Relaxed structures from a DFT study of TiCl4 adsorbed on bare RuAl(110)

They can include metastable forms and reference structures, such as a clean host or a free molecule. Learned potentials proposed many of the starting structures, and made any amorphous part.

A slab (Al32Cl4Ru32Ti), relaxed in r2SCAN+rVV10 with the first 32 atoms held:
69
Lattice="11.9071 0 0 -5.9535 8.4196 0 0 0 27" pbc="T T F"
Al 1.488 0 5
Al 4.465 0 5
Al 7.442 0 5
Al 10.419 0 5
Ru 0 2.105 5
Ru 2.977 2.105 5
Ru 5.954 2.105 5
Ru 8.93 2.105 5
Al -1.488 4.21 5
Al 1.488 4.21 5
Al 4.465 4.21 5
Al 7.442 4.21 5
Ru -2.977 6.315 5
Ru 0 6.315 5
Ru 2.977 6.315 5
Ru 5.954 6.315 5
Ru 0 0 7.105
Ru 2.977 0 7.105
Ru 5.954 0 7.105
Ru 8.93 0 7.105
Al -1.488 2.105 7.105
Al 1.488 2.105 7.105
Al 4.465 2.105 7.105
Al 7.442 2.105 7.105
Ru -2.977 4.21 7.105
Ru 0 4.21 7.105
Ru 2.977 4.21 7.105
Ru 5.954 4.21 7.105
Al -4.465 6.315 7.105
Al -1.488 6.315 7.105
Al 1.488 6.315 7.105
Al 4.465 6.315 7.105
Al 4.473 0.017 9.226
Al 7.426 0.007 9.179
Ru -0.002 2.09 9.213
Ru 2.99 2.097 9.174
Ru 5.96 2.118 9.192
Ru 8.918 2.095 9.174
Al -1.561 4.196 9.167
Al 1.561 4.204 9.16
Al 4.445 4.215 9.221
Al 7.46 4.212 9.215
Ru -2.973 6.318 9.2
Ru -0.008 6.321 9.217
Ru 2.975 6.32 9.191
Ru 5.953 6.305 9.215
Al -4.462 8.401 9.216
Al 4.474 8.397 9.198
Al 1.549 2.028 11.196
Al 10.374 2.033 11.198
Ru 0.006 4.158 11.222
Al -1.5 6.256 11.249
Ru 3.043 0.019 11.338
Ru 8.885 0 11.25
Al 7.432 2.135 11.282
Al 4.463 2.19 11.254
Ru 5.966 4.237 11.275
Al -4.437 6.309 11.293
Al 1.487 6.337 11.25
Al 4.43 6.3 11.3
Ru 5.949 8.375 11.336
Ru 5.963 0.059 11.353
Ru -2.933 4.167 11.44
Ru 2.899 4.197 11.428
Cl -1.438 7.671 13.202
Ti -0.043 3.718 13.312
Cl -0.066 1.354 13.595
Cl -2.249 4.318 13.888
Cl 2.128 4.371 13.923

A slab (Al32Cl4Ru32Ti), relaxed in rev-vdW-DF2 with the first 32 atoms held:
69
Lattice="11.9714 0 0 -5.9857 8.465 0 0 0 27.1458" pbc="T T F"
Al 1.496 0 5.027
Al 4.489 0 5.027
Al 7.482 0 5.027
Al 10.475 0 5.027
Ru 0 2.116 5.027
Ru 2.993 2.116 5.027
Ru 5.986 2.116 5.027
Ru 8.978 2.116 5.027
Al -1.496 4.233 5.027
Al 1.496 4.233 5.027
Al 4.489 4.233 5.027
Al 7.482 4.233 5.027
Ru -2.993 6.349 5.027
Ru 0 6.349 5.027
Ru 2.993 6.349 5.027
Ru 5.986 6.349 5.027
Ru 0 0 7.143
Ru 2.993 0 7.143
Ru 5.986 0 7.143
Ru 8.978 0 7.143
Al -1.496 2.116 7.143
Al 1.496 2.116 7.143
Al 4.489 2.116 7.143
Al 7.482 2.116 7.143
Ru -2.993 4.233 7.143
Ru 0 4.233 7.143
Ru 2.993 4.233 7.143
Ru 5.986 4.233 7.143
Al -4.489 6.349 7.143
Al -1.496 6.349 7.143
Al 1.496 6.349 7.143
Al 4.489 6.349 7.143
Al 4.5 0.01 9.238
Al 7.471 0.009 9.238
Ru 3.009 2.109 9.23
Ru 8.964 2.11 9.239
Al -1.591 4.232 9.185
Al 1.592 4.232 9.185
Ru -3.009 6.356 9.23
Ru 3.007 6.355 9.24
Al -4.5 8.455 9.238
Al 4.5 8.456 9.237
Ru -0.003 2.113 9.292
Ru 5.986 2.12 9.261
Al 4.481 4.234 9.262
Al 7.49 4.231 9.263
Ru 5.986 6.345 9.261
Ru 0.003 6.352 9.292
Ru 0 4.233 11.171
Ru 2.993 0 11.31
Ru 8.978 0.001 11.3
Al 1.535 2.078 11.313
Al 10.445 2.078 11.349
Ru 5.985 4.233 11.324
Al -1.535 6.389 11.313
Al 1.527 6.388 11.35
Ru 5.984 0.049 11.369
Al 4.478 2.143 11.38
Al 7.494 2.145 11.384
Al 4.478 6.322 11.383
Al 7.493 6.322 11.38
Ru 5.988 8.417 11.369
Ru -2.939 4.233 11.452
Ru 2.94 4.233 11.452
Ti 0.002 4.234 13.309
Cl -0.113 1.678 13.592
Cl 0.121 6.786 13.595
Cl 2.331 4.148 13.887
Cl -2.326 4.318 13.888

A slab (Al32Cl4Ru32Ti), relaxed in vdW-DF2 with the first 32 atoms held:
69
Lattice="12.2309 0 0 -6.1155 8.6486 0 0 0 27.7344" pbc="T T F"
Al 1.528 0 5.136
Al 4.586 0 5.136
Al 7.644 0 5.136
Al 10.702 0 5.136
Ru 0 2.162 5.136
Ru 3.058 2.162 5.136
Ru 6.116 2.162 5.136
Ru 9.173 2.162 5.136
Al -1.529 4.324 5.136
Al 1.529 4.324 5.136
Al 4.586 4.324 5.136
Al 7.644 4.324 5.136
Ru -3.058 6.487 5.136
Ru 0 6.487 5.136
Ru 3.058 6.487 5.136
Ru 6.116 6.487 5.136
Ru 0 0 7.298
Ru 3.058 0 7.298
Ru 6.116 0 7.298
Ru 9.173 0 7.298
Al -1.528 2.162 7.298
Al 1.529 2.162 7.298
Al 4.586 2.162 7.298
Al 7.644 2.162 7.298
Ru -3.058 4.324 7.298
Ru 0 4.324 7.298
Ru 3.058 4.324 7.298
Ru 6.116 4.324 7.298
Al -4.586 6.487 7.298
Al -1.528 6.487 7.298
Al 1.529 6.487 7.298
Al 4.586 6.487 7.298
Al 4.593 0.009 9.434
Al 7.64 0.01 9.434
Ru 3.074 2.16 9.422
Ru 9.163 2.162 9.439
Al -1.618 4.326 9.395
Al 1.618 4.323 9.396
Ru -3.074 6.489 9.422
Ru 3.068 6.487 9.439
Al -4.593 8.64 9.434
Al 4.591 8.638 9.434
Ru -0.009 2.159 9.491
Ru 6.116 2.166 9.451
Al 4.576 4.328 9.46
Al 7.655 4.322 9.46
Ru 0.008 6.491 9.491
Ru 6.115 6.484 9.451
Al 1.571 2.116 11.531
Ru 0 4.325 11.485
Al -1.571 6.534 11.531
Ru 3.058 0 11.562
Ru 9.173 0 11.552
Ru 6.114 0.064 11.598
Al 10.674 2.117 11.606
Al 4.574 2.192 11.618
Al 7.662 2.197 11.625
Ru 6.115 4.324 11.564
Al 1.557 6.532 11.606
Al 4.57 6.453 11.625
Al 7.657 6.457 11.618
Ru 6.118 8.586 11.599
Ru -3.009 4.328 11.7
Ru 3.01 4.322 11.7
Ti 0 4.326 13.701
Cl -0.224 1.832 14.11
Cl 0.223 6.812 14.119
Cl 2.402 4.148 14.238
Cl -2.402 4.497 14.238

A slab (Al32Cl4Ru32Ti), relaxed in rev-vdW-DF2 with the first 32 atoms held:
69
Lattice="11.9714 0 0 -5.9857 8.465 0 0 0 27.1458" pbc="T T F"
Al 1.496 0 5.027
Al 4.489 0 5.027
Al 7.482 0 5.027
Al 10.475 0 5.027
Ru 0 2.116 5.027
Ru 2.993 2.116 5.027
Ru 5.986 2.116 5.027
Ru 8.978 2.116 5.027
Al -1.496 4.233 5.027
Al 1.496 4.233 5.027
Al 4.489 4.233 5.027
Al 7.482 4.233 5.027
Ru -2.993 6.349 5.027
Ru 0 6.349 5.027
Ru 2.993 6.349 5.027
Ru 5.986 6.349 5.027
Ru 0 0 7.143
Ru 2.993 0 7.143
Ru 5.986 0 7.143
Ru 8.978 0 7.143
Al -1.496 2.116 7.143
Al 1.496 2.116 7.143
Al 4.489 2.116 7.143
Al 7.482 2.116 7.143
Ru -2.993 4.233 7.143
Ru 0 4.233 7.143
Ru 2.993 4.233 7.143
Ru 5.986 4.233 7.143
Al -4.489 6.349 7.143
Al -1.496 6.349 7.143
Al 1.496 6.349 7.143
Al 4.489 6.349 7.143
Al 7.462 0.007 9.224
Ru 3.006 2.109 9.224
Ru 5.993 2.132 9.242
Ru 8.964 2.106 9.224
Al -1.565 4.219 9.215
Al 1.565 4.228 9.209
Ru -2.99 6.354 9.245
Ru 2.992 6.355 9.24
Al 4.5 8.445 9.24
Al 4.501 0.018 9.265
Ru 0 2.104 9.261
Al 4.466 4.238 9.266
Al 7.504 4.235 9.26
Ru 5.985 6.34 9.266
Ru -0.007 6.352 9.26
Al -4.485 8.448 9.263
Al 1.557 2.032 11.276
Al 10.43 2.042 11.271
Al 4.489 2.207 11.336
Ru 0.006 4.178 11.283
Ru 6 4.267 11.316
Al -1.503 6.283 11.313
Al 1.486 6.373 11.329
Ru 2.945 8.464 11.29
Ru 3.07 0.017 11.375
Ru 5.991 0.06 11.399
Al 7.468 2.146 11.373
Al -4.454 6.346 11.379
Al 4.449 6.333 11.387
Ru 5.979 8.414 11.379
Ru -2.948 4.191 11.48
Ru 2.912 4.222 11.468
Cl -1.449 7.736 13.275
Ti -0.044 3.728 13.394
Cl -0.047 1.361 13.668
Cl -2.263 4.335 13.937
Cl 2.138 4.4 13.968

A slab (Al32Cl4Ru32Ti), relaxed in vdW-DF2 with the first 32 atoms held:
69
Lattice="12.2309 0 0 -6.1155 8.6486 0 0 0 27.7344" pbc="T T F"
Al 1.528 0 5.136
Al 4.586 0 5.136
Al 7.644 0 5.136
Al 10.702 0 5.136
Ru 0 2.162 5.136
Ru 3.058 2.162 5.136
Ru 6.116 2.162 5.136
Ru 9.173 2.162 5.136
Al -1.529 4.324 5.136
Al 1.529 4.324 5.136
Al 4.586 4.324 5.136
Al 7.644 4.324 5.136
Ru -3.058 6.487 5.136
Ru 0 6.487 5.136
Ru 3.058 6.487 5.136
Ru 6.116 6.487 5.136
Ru 0 0 7.298
Ru 3.058 0 7.298
Ru 6.116 0 7.298
Ru 9.173 0 7.298
Al -1.528 2.162 7.298
Al 1.529 2.162 7.298
Al 4.586 2.162 7.298
Al 7.644 2.162 7.298
Ru -3.058 4.324 7.298
Ru 0 4.324 7.298
Ru 3.058 4.324 7.298
Ru 6.116 4.324 7.298
Al -4.586 6.487 7.298
Al -1.528 6.487 7.298
Al 1.529 6.487 7.298
Al 4.586 6.487 7.298
Al 7.628 0.009 9.437
Ru 3.057 2.159 9.421
Ru 6.117 2.172 9.428
Ru 9.163 2.164 9.421
Al 1.562 4.329 9.381
Al 4.582 4.333 9.434
Al 7.658 4.328 9.45
Ru 3.054 6.495 9.435
Ru 6.116 6.491 9.444
Al 4.587 8.637 9.427
Al 4.583 0.021 9.46
Ru 0.003 2.15 9.457
Al -1.562 4.308 9.456
Ru -3.043 6.477 9.461
Ru -0.01 6.497 9.477
Al -4.571 8.64 9.461
Al 10.667 2.111 11.5
Ru 3.044 8.63 11.549
Ru 3.114 0.042 11.625
Ru 6.092 0.076 11.618
Al 1.581 2.092 11.585
Al 7.621 2.145 11.589
Al 4.572 2.26 11.572
Ru 0.056 4.25 11.642
Ru 2.995 4.338 11.57
Ru 6.124 4.347 11.56
Al -1.527 6.357 11.585
Al -4.566 6.497 11.6
Al 1.513 6.517 11.628
Al 4.56 6.459 11.632
Ru 6.092 8.594 11.593
Ru 9.16 4.261 11.718
Cl -1.495 7.744 13.585
Ti -0.575 3.838 13.863
Cl -0.418 1.549 14.346
Cl -2.827 4.441 14.304
Cl 0.834 5.004 15.197
